Relaxed point defects in Y2SiTe (I41/amd)

Each is one defect in a periodic cell, named by the atoms that it adds and removes. Nearby atoms may have rearranged, and its site needn't be the most stable one. Unless it was free, the lattice is the bulk crystal's, which may come from another functional.

One Te vacancy (Si12Te11Y24), relaxed in r2SCAN:
47
Lattice="3.0145 -9.0435 -6.0596 3.0145 9.0435 -6.0596 12.058 24.1159 0" pbc="T T T"
Y 6.027 0 -9.283
Y 6.035 6.043 -9.26
Y 12.053 12.048 -9.264
Y 12.055 18.088 -9.258
Si 6.023 2.994 -9.075
Te 9.045 6.037 -9.091
Te 9.043 12.049 -9.091
Si 12.061 15.069 -9.093
Te 15.073 18.089 -9.088
Te 15.08 24.116 -9.086
Y 9.046 9.044 -8.896
Y 15.08 21.107 -8.914
Y 6.03 2.953 -6.215
Y 6.029 9.043 -6.237
Y 12.053 15.075 -6.239
Y 12.057 21.102 -6.233
Si 3.037 -2.992 -6.054
Si 3.037 2.991 -6.057
Si 9.02 2.993 -6.063
Te 6.04 5.988 -6.063
Si 3.016 9.047 -6.057
Si 9.042 9.041 -6.059
Te 6.016 12.098 -6.063
Te 12.058 12.058 -6.06
Si 9.018 15.098 -6.061
Te 12.005 18.089 -6.056
Te 12.11 24.115 -6.058
Y 2.995 -6.029 -5.886
Y 3.089 -0.001 -5.906
Y 3.022 6.028 -5.883
Y 9.062 6.028 -5.886
Y 9.035 12.059 -5.882
Y 8.968 18.087 -5.907
Y 3.02 3.002 -3.201
Y 9.039 15.083 -3.202
Si 3.038 -0.001 -3.046
Si 3.015 6.05 -3.013
Te 6.016 9.044 -3.029
Si 9.042 12.06 -3.028
Si 9.024 18.087 -3.048
Te 12.06 21.099 -3.028
Y 6.019 6.033 -2.86
Y 6.019 12.054 -2.861
Y 12.071 18.081 -2.856
Y 12.055 24.115 -2.859
Y 3.014 6.091 -0.153
Y 9.045 18.085 -0.177
